Relaxed surfaces of LaY3O6 (Ia-3)

Miller indices refer to the conventional cell with roughly a = 10.8 Å. A slab's termination, or an adsorbate's site, needn't be the most stable one. Unless it was free, the lattice is the bulk crystal's, which may come from another functional.

A (100) slab with La6Y2O12 beyond the crystal's formula (La12O48Y20), relaxed in r2SCAN:
80
Lattice="10.8011 0 0 0 10.8011 0 0 0 26.4411" pbc="T T F"
La 0.101 0.044 8.068
La 5.299 5.445 8.068
La 10.7 5.356 8.068
La 5.502 10.757 8.068
O 4.005 1.292 8.827
O 6.796 4.109 8.827
O 1.396 6.692 8.827
O 9.405 9.509 8.827
O 9.932 1.425 9.321
O 0.869 3.975 9.321
O 6.27 6.826 9.321
O 4.531 9.376 9.321
O 6.737 0.977 9.515
O 4.064 4.423 9.515
O 9.465 6.378 9.515
O 1.336 9.824 9.515
Y 5.401 2.7 10.165
Y 0 8.101 10.165
Y 3.064 0.019 10.511
Y 2.336 5.419 10.511
Y 7.737 5.382 10.511
Y 8.465 10.782 10.511
Y 0 2.7 10.907
Y 5.401 8.101 10.907
O 1.455 1.147 11.692
O 9.346 4.254 11.692
O 3.945 6.547 11.692
O 6.856 9.654 11.692
O 4.276 1.596 11.764
O 6.525 3.805 11.764
O 1.125 6.996 11.764
O 9.676 9.205 11.764
O 9.214 1.402 12.091
O 1.587 3.999 12.091
O 6.987 6.802 12.091
O 3.814 9.399 12.091
La 0 0 13.221
La 5.401 0 13.221
Y 2.7 2.386 13.221
Y 8.101 3.015 13.221
La 0 5.401 13.221
La 5.401 5.401 13.221
Y 2.7 7.786 13.221
Y 8.101 8.415 13.221
O 6.987 1.402 14.351
O 3.814 3.999 14.351
O 9.214 6.802 14.351
O 1.587 9.399 14.351
O 3.945 1.147 14.749
O 1.125 1.596 14.677
O 9.676 3.805 14.677
O 6.856 4.254 14.749
O 1.455 6.547 14.749
O 4.276 6.996 14.677
O 6.525 9.205 14.677
O 9.346 9.654 14.749
Y 5.401 2.7 15.534
Y 0 8.101 15.534
Y 2.336 0.019 15.93
Y 3.064 5.419 15.93
Y 8.465 5.382 15.93
Y 7.737 10.782 15.93
Y 0 2.7 16.276
Y 5.401 8.101 16.276
O 9.465 0.977 16.926
O 1.336 4.423 16.926
O 6.737 6.378 16.926
O 4.064 9.824 16.926
O 6.27 1.425 17.12
O 4.531 3.975 17.12
O 9.932 6.826 17.12
O 0.869 9.376 17.12
O 1.396 1.292 17.614
O 9.405 4.109 17.614
O 4.005 6.692 17.614
O 6.796 9.509 17.614
La 5.299 0.044 18.373
La 0.101 5.445 18.373
La 5.502 5.356 18.373
La 10.7 10.757 18.373

A (100) slab with La5YO8 beyond the crystal's formula (La12O50Y22, net moment 2 μB), relaxed in r2SCAN:
84
Lattice="10.8011 0 0 0 10.8011 0 0 0 29.2745" pbc="T T F"
O 1.639 6.585 8.106
La 0.052 5.457 9.275
La 5.394 0.034 9.411
La 10.696 0.096 9.435
La 5.473 5.376 9.397
Y 2.606 7.76 9.453
O 1.477 9.46 10.204
O 6.871 1.366 10.299
O 4.024 4.123 10.312
O 9.399 6.753 10.319
O 4.367 6.95 10.559
O 6.279 9.426 10.74
O 0.867 1.375 10.753
O 9.978 4.007 10.759
O 4.102 1 10.928
O 6.732 4.474 10.87
O 1.436 6.586 10.913
O 9.496 9.899 10.91
Y 5.429 2.705 11.588
Y 10.683 8.123 11.623
Y 2.375 0.041 11.944
Y 7.739 0.056 11.931
Y 8.496 5.398 11.878
Y 3.033 5.324 11.966
Y 10.777 2.723 12.3
Y 5.43 8.118 12.277
O 9.343 1.161 13.134
O 1.454 4.265 13.101
O 6.84 6.547 13.081
O 3.96 9.643 13.081
O 6.53 1.614 13.219
O 4.277 3.805 13.2
O 9.667 7.001 13.21
O 1.126 9.238 13.155
O 3.828 6.79 13.445
O 1.613 1.413 13.517
O 9.209 4 13.534
O 6.977 9.394 13.498
La 0 0 14.637
La 5.401 0 14.637
La 0 5.401 14.637
La 5.401 5.401 14.637
Y 8.082 7.787 14.624
Y 2.693 8.408 14.6
Y 8.108 2.393 14.674
Y 2.719 3.014 14.651
O 1.593 6.801 15.741
O 3.824 1.407 15.777
O 6.973 4.011 15.83
O 9.189 9.388 15.757
O 9.675 1.563 16.12
O 1.134 3.8 16.065
O 6.524 6.996 16.074
O 4.271 9.187 16.056
O 1.458 9.641 16.14
O 6.842 1.159 16.193
O 3.961 4.254 16.193
O 9.347 6.536 16.174
Y 5.371 2.683 16.997
Y 0.024 8.078 16.974
Y 7.768 5.477 17.308
Y 3.062 10.745 17.344
Y 8.426 10.76 17.331
Y 2.305 5.403 17.396
Y 0.118 2.678 17.651
Y 5.372 8.096 17.686
O 6.699 9.801 18.346
O 1.305 0.902 18.365
O 9.365 4.215 18.362
O 4.069 6.327 18.404
O 4.522 1.375 18.534
O 0.823 6.794 18.515
O 9.934 9.426 18.521
O 6.434 3.851 18.716
O 1.402 4.048 18.955
O 6.777 6.678 18.963
O 3.93 9.435 18.975
O 9.325 1.341 19.07
Y 8.195 3.041 19.821
La 0.105 10.706 19.839
La 5.328 5.425 19.878
La 5.407 10.767 19.863
La 10.749 5.344 20
O 9.162 4.216 21.168

A (100) slab with La2Y2O6 beyond the crystal's formula (La12O66Y32), relaxed in r2SCAN:
110
Lattice="10.8011 0 0 0 10.8011 0 0 0 31.2215" pbc="T T F"
Y 0.036 2.695 8.116
Y 5.369 8.077 8.214
O 1.458 1.172 8.703
O 9.375 4.223 8.743
O 3.769 6.658 8.8
O 6.953 9.499 8.761
O 1.4 3.866 9.234
O 9.456 1.54 9.253
O 4.931 2.6 9.434
O 6.584 6.799 9.359
O 4.15 9.36 9.362
La 5.595 0.301 9.95
La 5.095 5.06 9.961
La 10.782 5.401 10.146
La 0.103 0.011 10.159
Y 2.776 2.371 10.178
Y 8.229 3.044 10.291
Y 7.791 8.316 10.418
Y 2.985 7.867 10.462
O 9.229 6.805 11.31
O 7.114 1.438 11.374
O 1.574 9.373 11.353
O 3.634 3.987 11.475
O 1.104 1.489 11.626
O 9.743 3.892 11.622
O 6.793 4.281 11.633
O 9.344 9.618 11.643
O 4.018 1.065 11.747
O 1.437 6.576 11.69
O 4.369 6.849 11.719
O 6.417 9.33 11.699
Y 5.383 2.69 12.525
Y 10.787 8.106 12.57
Y 2.42 0.002 12.901
Y 7.789 0.004 12.899
Y 8.381 5.408 12.884
Y 2.989 5.407 12.958
Y 0.033 2.685 13.216
Y 5.395 8.102 13.27
O 9.407 1.117 14.007
O 6.829 6.53 14.028
O 1.403 4.269 14.055
O 3.963 9.655 14.066
O 6.523 1.579 14.159
O 4.287 3.805 14.201
O 9.666 6.973 14.163
O 1.11 9.201 14.196
O 9.218 3.98 14.436
O 1.59 1.422 14.467
O 3.808 6.83 14.536
O 6.993 9.38 14.5
La 0 0 15.611
La 5.401 0 15.611
Y 8.106 2.381 15.576
Y 2.705 3.014 15.61
La 0 5.401 15.611
La 5.401 5.401 15.611
Y 8.096 7.787 15.611
Y 2.695 8.42 15.645
O 3.808 1.421 16.722
O 6.994 3.971 16.686
O 1.583 6.821 16.785
O 9.211 9.38 16.754
O 9.691 1.6 17.026
O 6.514 6.996 17.021
O 1.135 3.828 17.058
O 4.278 9.222 17.063
O 6.838 1.146 17.155
O 3.972 4.271 17.193
O 9.398 6.532 17.166
O 1.394 9.684 17.215
Y 5.406 2.699 17.951
Y 10.768 8.116 18.006
Y 2.421 5.393 18.337
Y 7.812 5.394 18.263
Y 3.012 10.797 18.323
Y 8.381 10.799 18.321
Y 0.014 2.695 18.651
Y 5.418 8.111 18.696
O 4.385 1.471 19.523
O 6.432 3.952 19.502
O 9.365 4.225 19.532
O 6.783 9.736 19.475
O 1.457 1.183 19.578
O 4.008 6.52 19.588
O 1.058 6.909 19.599
O 9.697 9.312 19.595
O 7.167 6.814 19.746
O 3.687 9.363 19.847
O 9.227 1.428 19.869
O 1.572 3.996 19.911
Y 3.01 2.485 20.803
Y 7.816 2.934 20.76
Y 2.572 7.757 20.931
Y 8.025 8.43 21.043
La 0.019 5.4 21.076
La 10.698 10.79 21.063
La 5.706 5.742 21.26
La 5.206 10.5 21.271
O 5.87 8.201 21.787
O 6.651 1.441 21.859
O 4.217 4.002 21.862
O 9.401 6.935 21.988
O 1.346 9.261 21.969
O 7.032 4.143 22.422
O 3.848 1.302 22.46
O 1.426 6.578 22.479
O 9.343 9.629 22.519
Y 5.432 2.724 23.007
Y 10.765 8.106 23.106

A (100) slab with LaYO2 beyond the crystal's formula (La12O68Y34), relaxed in r2SCAN:
114
Lattice="10.8011 0 0 0 10.8011 0 0 0 31.8416" pbc="T T F"
Y 7.611 5.05 7.937
Y 5.393 8.079 8.341
Y 0.146 2.732 8.462
O 9.425 4.417 8.695
O 6.873 9.473 9.046
O 1.594 1.258 9.071
O 4.003 6.618 9.13
O 6.632 3.721 9.167
O 6.982 6.675 9.158
O 4.075 9.306 9.512
O 9.57 1.599 9.572
O 1.269 3.962 9.73
O 10.345 8.185 9.786
La 0.151 10.547 10.258
La 10.653 5.726 10.376
La 5.571 10.795 10.406
La 5.317 5.281 10.495
Y 8.219 8.362 10.48
Y 8.181 2.957 10.627
Y 2.892 7.836 10.642
Y 2.467 2.414 10.736
O 7.025 1.421 11.67
O 3.795 3.971 11.684
O 1.68 9.403 11.673
O 9.018 6.77 11.759
O 9.698 3.95 11.91
O 6.516 9.286 11.919
O 3.988 1.132 11.953
O 1.029 1.457 11.983
O 1.421 6.561 11.981
O 4.335 6.943 11.99
O 9.398 9.722 12.016
O 6.783 4.234 12.137
Y 10.785 8.138 12.842
Y 5.386 2.673 12.921
Y 2.985 5.402 13.231
Y 2.393 10.797 13.215
Y 7.825 10.792 13.206
Y 8.372 5.366 13.263
Y 10.762 2.707 13.509
Y 5.447 8.12 13.54
O 1.401 4.273 14.316
O 4.001 9.679 14.329
O 9.374 1.135 14.359
O 6.817 6.546 14.38
O 6.522 1.582 14.51
O 4.25 3.815 14.495
O 9.703 7.003 14.502
O 1.122 9.226 14.465
O 1.574 1.426 14.786
O 9.226 3.957 14.815
O 3.808 6.819 14.79
O 7.008 9.389 14.788
La 0 0 15.921
La 5.401 0 15.921
Y 8.103 2.376 15.941
Y 2.675 3.009 15.921
La 0 5.401 15.921
La 5.401 5.401 15.921
Y 8.126 7.792 15.921
Y 2.698 8.425 15.901
O 1.575 6.844 17.027
O 3.793 1.412 17.054
O 6.993 3.982 17.052
O 9.227 9.375 17.056
O 1.099 3.798 17.34
O 6.551 6.986 17.347
O 4.279 9.219 17.331
O 9.679 1.575 17.377
O 6.8 1.122 17.512
O 3.984 4.255 17.461
O 9.4 6.528 17.526
O 1.427 9.666 17.482
Y 5.354 2.681 18.302
Y 0.039 8.094 18.332
Y 2.976 0.009 18.636
Y 8.408 0.004 18.626
Y 2.429 5.435 18.579
Y 7.816 5.399 18.61
Y 5.415 8.128 18.92
Y 0.016 2.663 19
O 4.018 6.567 19.704
O 1.403 1.079 19.826
O 4.285 1.515 19.922
O 6.466 3.858 19.851
O 9.38 4.24 19.861
O 1.103 6.851 19.932
O 9.772 9.344 19.858
O 6.813 9.669 19.888
O 1.783 4.031 20.083
O 9.122 1.398 20.168
O 7.006 6.831 20.158
O 3.776 9.38 20.171
Y 8.334 8.387 21.106
Y 7.909 2.965 21.199
Y 2.62 7.844 21.214
La 5.484 5.52 21.346
La 5.23 0.006 21.435
Y 2.583 2.439 21.361
La 0.148 5.075 21.466
La 10.65 0.255 21.583
O 0.456 2.616 22.056
O 9.532 6.839 22.112
O 6.726 1.495 22.33
O 1.231 9.202 22.27
O 3.819 4.126 22.684
O 6.799 4.183 22.711
O 4.17 7.08 22.674
O 3.928 1.328 22.796
O 9.207 9.543 22.77
O 1.376 6.384 23.147
Y 10.655 8.069 23.38
Y 5.408 2.722 23.5
Y 3.19 5.752 23.905

A (100) slab with LaYO2 beyond the crystal's formula (La12O68Y34, net moment 2 μB), relaxed in r2SCAN:
114
Lattice="10.8011 0 0 0 10.8011 0 0 0 31.8416" pbc="T T F"
Y 7.61 5.093 7.941
Y 5.415 8.061 8.338
Y 0.153 2.742 8.465
O 9.46 4.45 8.627
O 6.881 9.475 9.046
O 1.6 1.261 9.07
O 4.013 6.609 9.132
O 6.65 3.736 9.165
O 6.997 6.684 9.213
O 4.08 9.298 9.498
O 9.572 1.612 9.566
O 1.27 3.963 9.743
O 10.347 8.191 9.785
La 0.153 10.549 10.259
La 10.649 5.73 10.369
La 5.566 10.785 10.404
La 5.32 5.277 10.501
Y 8.22 8.366 10.487
Y 8.173 2.951 10.631
Y 2.897 7.834 10.634
Y 2.469 2.411 10.741
O 7.022 1.417 11.668
O 3.796 3.966 11.688
O 1.684 9.403 11.669
O 9.032 6.775 11.767
O 9.694 3.95 11.902
O 6.517 9.284 11.921
O 3.987 1.128 11.955
O 1.027 1.453 11.983
O 1.422 6.56 11.973
O 4.335 6.943 11.991
O 9.403 9.727 12.019
O 6.784 4.228 12.143
Y 10.788 8.136 12.839
Y 5.384 2.67 12.925
Y 2.983 5.403 13.229
Y 2.392 10.794 13.216
Y 7.825 10.791 13.207
Y 8.374 5.367 13.262
Y 10.761 2.708 13.507
Y 5.446 8.119 13.541
O 1.399 4.273 14.313
O 4.002 9.678 14.331
O 9.374 1.137 14.359
O 6.818 6.546 14.379
O 6.523 1.581 14.51
O 4.25 3.814 14.496
O 9.705 7.004 14.505
O 1.124 9.226 14.465
O 1.572 1.426 14.785
O 9.227 3.957 14.811
O 3.807 6.818 14.79
O 7.009 9.389 14.788
La 0 0 15.921
La 5.401 0 15.921
Y 8.104 2.377 15.94
Y 2.674 3.008 15.92
La 0 5.401 15.921
La 5.401 5.401 15.921
Y 8.127 7.793 15.921
Y 2.697 8.424 15.902
O 1.574 6.844 17.03
O 3.792 1.412 17.053
O 6.994 3.983 17.052
O 9.229 9.375 17.057
O 1.096 3.797 17.337
O 6.551 6.987 17.345
O 4.278 9.22 17.331
O 9.678 1.575 17.377
O 6.8 1.123 17.511
O 3.983 4.256 17.463
O 9.402 6.528 17.528
O 1.428 9.664 17.482
Y 5.355 2.682 18.3
Y 0.04 8.093 18.335
Y 2.976 0.01 18.634
Y 8.409 0.007 18.626
Y 2.427 5.434 18.58
Y 7.818 5.398 18.612
Y 5.417 8.131 18.917
Y 0.013 2.665 19.003
O 4.017 6.573 19.699
O 1.398 1.074 19.822
O 4.285 1.517 19.92
O 6.466 3.858 19.851
O 9.379 4.241 19.869
O 1.107 6.851 19.94
O 9.774 9.348 19.858
O 6.814 9.673 19.887
O 1.769 4.026 20.075
O 9.117 1.398 20.173
O 7.005 6.835 20.153
O 3.779 9.384 20.174
Y 8.333 8.39 21.1
Y 7.904 2.967 21.208
Y 2.629 7.851 21.211
La 5.481 5.524 21.34
La 5.235 0.016 21.437
Y 2.582 2.435 21.354
La 0.152 5.071 21.473
La 10.649 0.252 21.583
O 0.454 2.61 22.057
O 9.531 6.838 22.099
O 6.721 1.503 22.343
O 1.229 9.189 22.276
O 3.804 4.117 22.629
O 6.788 4.192 22.71
O 4.151 7.065 22.676
O 3.92 1.326 22.795
O 9.201 9.54 22.771
O 1.341 6.351 23.215
Y 10.648 8.059 23.377
Y 5.386 2.74 23.503
Y 3.191 5.708 23.901

A (100) slab with La2O2 beyond the crystal's formula (La12O62Y30, net moment 2 μB), relaxed in r2SCAN:
104
Lattice="10.8011 0 0 0 10.8011 0 0 0 31.2215" pbc="T T F"
Y -0.001 2.7 8.179
O 1.522 1.281 8.787
O 9.278 4.12 8.788
O 9.504 1.38 9.284
O 1.296 4.021 9.284
O 6.986 7.005 9.419
O 3.812 9.199 9.419
O 10.796 8.101 9.692
La 5.537 5.588 10.12
La 10.559 5.597 10.062
La 0.241 10.604 10.061
La 5.265 10.614 10.121
Y 2.545 2.516 10.311
Y 8.255 2.885 10.312
Y 2.476 7.902 10.397
Y 8.326 8.299 10.395
O 6.939 1.371 11.309
O 3.861 4.029 11.309
O 4.234 6.947 11.528
O 6.566 9.256 11.529
O 3.992 1.1 11.601
O 6.808 4.301 11.601
O 9.118 6.792 11.583
O 1.681 9.409 11.582
O 1.125 1.531 11.672
O 9.676 3.87 11.672
O 1.349 6.474 11.812
O 9.451 9.728 11.813
Y 5.4 2.7 12.466
Y -0.001 8.101 12.65
Y 7.789 0.021 12.873
Y 3.012 5.38 12.873
Y 2.435 0.064 12.972
Y 8.365 5.336 12.972
Y 0 2.7 13.229
Y 5.401 8.101 13.172
O 9.368 1.146 14.029
O 1.433 4.255 14.028
O 6.778 6.515 14.012
O 4.022 9.687 14.011
O 6.503 1.597 14.157
O 4.298 3.804 14.156
O 9.654 6.978 14.246
O 1.146 9.223 14.246
O 3.841 6.834 14.429
O 6.96 9.368 14.429
O 1.599 1.434 14.522
O 9.202 3.967 14.523
La 0 0 15.611
La 5.401 0 15.611
Y 8.078 2.38 15.609
Y 2.723 3.02 15.609
La 0 5.401 15.611
La 5.401 5.401 15.611
Y 8.078 7.781 15.613
Y 2.723 8.421 15.613
O 1.599 6.834 16.699
O 9.202 9.367 16.7
O 3.841 1.433 16.792
O 6.96 3.967 16.793
O 9.655 1.578 16.976
O 1.147 3.823 16.975
O 6.503 6.997 17.065
O 4.298 9.204 17.065
O 6.779 1.115 17.21
O 4.023 4.286 17.21
O 9.368 6.546 17.193
O 1.433 9.655 17.193
Y 5.4 2.7 18.05
Y 0 8.101 17.993
Y 2.436 5.465 18.249
Y 8.366 10.737 18.25
Y 7.79 5.422 18.348
Y 3.012 10.78 18.348
Y 0.001 2.7 18.572
Y 5.401 8.101 18.756
O 1.35 1.073 19.409
O 9.452 4.327 19.41
O 1.125 6.931 19.549
O 9.676 9.27 19.55
O 9.12 1.392 19.639
O 1.683 4.009 19.639
O 3.993 6.501 19.62
O 6.809 9.701 19.621
O 4.235 1.545 19.693
O 6.567 3.854 19.694
O 6.941 6.772 19.913
O 3.862 9.43 19.913
Y 2.475 2.502 20.826
Y 8.325 2.899 20.825
Y 2.546 7.916 20.91
Y 8.256 8.285 20.911
La 5.536 0.187 21.101
La 5.264 5.213 21.102
La 10.56 0.197 21.16
La 0.242 5.204 21.159
O 0.005 2.7 21.529
O 6.989 1.602 21.803
O 3.815 3.796 21.802
O 9.505 6.78 21.938
O 1.297 9.421 21.937
O 1.523 6.681 22.434
O 9.279 9.52 22.434
Y 0.001 8.101 23.042

A (100) slab with La6Y2O10 beyond the crystal's formula (La12O46Y20, net moment 3.4 μB), relaxed in r2SCAN:
78
Lattice="10.8011 0 0 0 10.8011 0 0 0 26.4411" pbc="T T F"
La 0.026 0.111 8.005
La 5.577 5.417 7.979
La 5.413 10.776 7.975
La 9.769 4.35 8.265
O 7.347 4.25 8.784
O 3.966 1.288 8.907
O 9.321 9.669 8.944
O 9.977 1.818 9.138
O 4.526 9.398 9.345
O 6.722 1.039 9.449
O 0.814 4.197 9.426
O 6.29 6.794 9.405
O 4.24 4.436 9.475
O 9.511 6.29 9.465
O 1.262 9.749 9.452
Y 10.59 8.142 10.144
Y 5.39 2.646 10.196
Y 8.364 0.083 10.513
Y 2.418 5.278 10.535
Y 3.028 10.751 10.45
Y 7.767 5.491 10.621
Y 5.373 8.111 10.886
Y 0.075 2.702 10.955
O 1.132 6.937 11.584
O 1.462 1.116 11.686
O 9.387 4.254 11.748
O 3.939 6.531 11.702
O 6.847 9.703 11.675
O 4.294 1.577 11.765
O 6.565 3.814 11.771
O 9.65 9.195 11.786
O 9.257 1.433 12.069
O 1.662 3.981 12.128
O 3.787 9.391 12.111
O 6.95 6.876 12.162
La 0 0 13.221
La 5.401 0 13.221
Y 2.745 2.324 13.214
La 0 5.401 13.221
La 5.401 5.401 13.221
Y 2.683 7.766 13.171
Y 8.056 8.477 13.227
Y 8.118 3.036 13.27
O 7.014 1.41 14.33
O 3.851 3.925 14.279
O 9.139 6.82 14.313
O 1.544 9.368 14.372
O 1.151 1.606 14.655
O 6.862 4.27 14.739
O 1.414 6.547 14.693
O 4.236 6.987 14.67
O 6.507 9.224 14.676
O 3.954 1.099 14.766
O 9.339 9.685 14.755
O 9.669 3.864 14.858
Y 10.726 8.099 15.486
Y 5.428 2.69 15.555
Y 3.034 5.31 15.82
Y 8.383 5.523 15.906
Y 2.438 10.719 15.928
Y 7.773 0.05 15.991
Y 5.411 8.155 16.245
Y 0.211 2.659 16.297
O 9.539 1.052 16.989
O 4.511 4.007 17.036
O 1.29 4.511 16.977
O 6.561 6.365 16.966
O 9.987 6.604 17.015
O 4.079 9.762 16.992
O 6.275 1.403 17.097
O 0.824 8.983 17.303
O 1.48 1.132 17.497
O 6.835 9.513 17.534
O 3.454 6.551 17.657
La 1.032 6.451 18.176
La 10.775 10.69 18.436
La 5.388 0.025 18.466
La 5.224 5.384 18.462

A (100) slab with LaYO2 beyond the crystal's formula (La12O68Y34, net moment 2 μB), relaxed in r2SCAN:
114
Lattice="10.8011 0 0 0 10.8011 0 0 0 34.4087" pbc="T T F"
O 1.046 1.21 8.13
Y 2.167 10.689 9.253
Y 0.156 2.499 9.543
Y 5.54 8.157 9.691
O 4.115 9.86 9.956
O 9.38 1.208 10.43
O 1.573 4.048 10.379
O 6.943 6.625 10.357
O 1.209 9.145 10.424
O 9.51 3.94 10.79
O 4.156 7.059 10.83
O 1.567 1.256 10.867
O 6.758 9.3 10.971
La 5.491 5.3 11.609
La 0.169 5.409 11.555
La 5.35 0.129 11.724
La 10.62 10.609 11.725
Y 8.357 2.484 11.879
Y 2.718 8.4 11.859
Y 2.567 2.93 11.962
Y 7.903 7.751 12.003
O 7.001 4.006 12.936
O 1.622 6.823 12.923
O 3.817 1.409 13.019
O 9.142 9.312 13.018
O 1.057 3.903 13.237
O 9.391 6.489 13.226
O 4.308 9.334 13.18
O 6.845 1.158 13.284
O 9.739 1.521 13.294
O 3.98 4.274 13.253
O 6.416 6.854 13.251
O 1.386 9.632 13.423
Y 5.417 2.712 14.15
Y 10.786 8.06 14.191
Y 8.393 0.007 14.515
Y 2.399 5.412 14.478
Y 7.796 5.369 14.494
Y 2.987 10.79 14.509
Y 0.004 2.704 14.842
Y 5.367 8.109 14.802
O 1.425 1.15 15.641
O 9.383 4.272 15.637
O 3.978 6.527 15.622
O 6.8 9.672 15.606
O 4.298 1.602 15.799
O 6.535 3.821 15.776
O 1.127 6.964 15.774
O 9.669 9.201 15.798
O 6.975 6.82 16.05
O 9.204 1.42 16.099
O 1.606 3.996 16.069
O 3.821 9.368 16.061
La 0 0 17.204
La 5.401 0 17.204
Y 2.717 2.398 17.205
Y 8.1 3.021 17.214
La 0 5.401 17.204
La 5.401 5.401 17.204
Y 2.701 7.78 17.195
Y 8.084 8.403 17.203
O 6.98 1.433 18.348
O 9.195 6.805 18.339
O 1.598 9.381 18.31
O 3.826 3.981 18.359
O 1.132 1.6 18.611
O 9.674 3.837 18.635
O 4.266 6.98 18.632
O 6.503 9.199 18.609
O 4.001 1.13 18.803
O 6.823 4.274 18.786
O 1.418 6.529 18.771
O 9.376 9.651 18.767
Y 5.434 2.692 19.607
Y 10.797 8.097 19.566
Y 7.814 0.011 19.899
Y 3.005 5.432 19.915
Y 8.402 5.389 19.931
Y 2.408 10.794 19.894
Y 0.015 2.741 20.217
Y 5.384 8.089 20.259
O 9.415 1.169 20.985
O 1.062 9.28 21.115
O 3.956 9.643 21.124
O 6.493 1.467 21.228
O 4.385 3.947 21.158
O 1.41 4.312 21.183
O 6.821 6.527 21.156
O 9.744 6.898 21.172
O 1.659 1.489 21.39
O 6.984 9.392 21.39
O 9.179 3.978 21.486
O 3.8 6.795 21.473
Y 2.898 3.05 22.405
Y 8.234 7.871 22.446
Y 8.083 2.401 22.549
Y 2.444 8.317 22.53
La 0.181 0.192 22.684
La 5.451 10.672 22.685
La 5.31 5.501 22.8
La 10.632 5.392 22.854
O 4.044 1.502 23.438
O 9.234 9.545 23.542
O 6.645 3.742 23.579
O 1.291 6.861 23.619
O 9.592 1.656 23.985
O 9.228 6.753 24.029
O 1.421 9.593 23.979
O 3.858 4.176 24.052
O 6.686 0.941 24.453
Y 5.261 2.644 24.718
Y 10.645 8.302 24.865
Y 8.634 0.112 25.155
O 9.755 9.591 26.278

A (111) slab with H2O added as an adsorbate (H2La12O73Y36), relaxed in r2SCAN with the first 40 atoms held:
123
Lattice="15.275 0 0 7.6375 13.2285 0 0 0 24.0357" pbc="T T F"
O 5.725 3.245 6.698
O 9.598 3.335 6.697
O 7.583 6.645 6.697
O 7.895 0.04 7.03
O 3.723 6.367 7.03
O 11.289 6.817 7.029
O 11.221 0.059 7.148
O 2.076 3.478 7.148
O 9.609 9.688 7.147
O 15.429 6.803 7.22
O 13.45 9.69 7.22
O 16.94 9.961 7.22
La 7.636 4.409 7.323
Y 6.079 1.271 7.621
La 15.368 4.475 7.61
Y 11.131 4.629 7.621
Y 5.697 7.326 7.621
Y 13.323 7.479 7.585
Y 17.408 7.798 7.585
La 11.464 10.907 7.61
La 18.987 11.072 7.61
Y 15.088 11.176 7.585
Y 9.57 1.383 7.734
Y 4.047 4.246 7.734
Y 9.289 7.597 7.733
Y 13.098 0.922 7.973
Y 1.885 1.421 7.973
O 14.987 2.071 8.049
Y 7.923 10.882 7.973
O 9.573 12.439 8.049
O 21.259 11.944 8.05
O 4.028 1.854 8.447
O 11.652 2.561 8.447
O 13.2 5.225 8.406
O 7.227 8.81 8.447
O 19.421 8.819 8.406
O 13.198 12.41 8.405
O 7.549 2.319 8.795
O 9.489 5.378 8.795
O 5.87 5.529 8.795
O 17.14 7.637 9.747
O 13.357 7.79 9.738
O 15.362 11.016 9.744
O 18.889 11.315 9.946
O 9.642 0.826 10.031
O 15.635 4.43 9.955
O 9.731 7.937 10.019
O 11.303 10.719 9.955
O 3.557 4.459 10.051
O 7.876 11.178 10.149
O 13.367 0.809 10.153
O 1.665 1.234 10.17
Y 15.008 2.348 10.584
Y 13.573 5.6 10.6
Y 18.899 8.965 10.57
Y 21.018 11.821 10.565
Y 13.318 11.889 10.58
Y 9.792 12.266 10.658
La 3.833 2.203 10.781
La 11.459 2.211 10.761
La 7.639 8.817 10.752
La 15.281 8.815 10.751
Y 7.916 2.072 10.933
Y 11.645 8.646 10.914
Y 16.954 12.052 10.949
Y 5.523 5.368 10.96
Y 17.243 5.737 10.955
Y 9.531 5.817 10.962
O 5.993 3.184 11.402
O 9.557 3.572 11.353
O 13.289 3.576 11.512
O 7.396 6.534 11.453
O 20.775 9.714 11.484
O 11.721 13.148 11.549
O 11.648 6.345 11.577
O 19.263 6.929 11.587
O 14.921 13.204 11.577
O 15.199 6.628 11.782
O 17.217 9.843 11.782
O 13.453 9.993 11.764
O 15.393 2.092 12.735
O 21.085 12.244 12.736
O 9.37 12.002 12.824
O 11.161 8.866 13.03
O 11.287 1.859 13.091
O 3.627 2.578 13.102
O 17.364 5.23 13.131
O 7.943 9.009 13.051
O 17.363 12.424 13.121
O 9.304 5.648 13.338
O 7.937 2.328 13.49
Y 9.82 3.496 13.542
Y 5.774 3.015 13.583
O 5.78 5.232 13.577
Y 7.487 6.889 13.692
Y 5.904 10.028 13.698
Y 3.607 0.111 13.827
Y 13.329 3.074 13.808
Y 16.857 3.159 13.917
Y 15.452 6.475 13.947
La 19.125 6.703 13.926
Y 13.178 9.824 13.928
Y 17.228 10.153 13.943
Y 19.429 13.029 13.9
La 15.187 13.171 13.92
La 11.431 6.642 14.031
Y 9.67 10.098 14.028
La 0.034 0.06 14.083
O 13.592 7.677 14.312
O 17.119 7.944 14.311
O 15.14 10.832 14.312
O 5.563 0.929 14.394
O 11.674 4.379 14.405
O 5.663 7.999 14.395
O 15.035 4.373 14.506
O 19.264 10.841 14.503
O 11.578 11.224 14.547
O 1.907 1.149 14.821
O 13.362 1.073 14.805
O 7.626 10.947 15.116
O 9.499 7.98 15.231
H 7.45 10.828 16.053
H 9.376 7.982 16.184
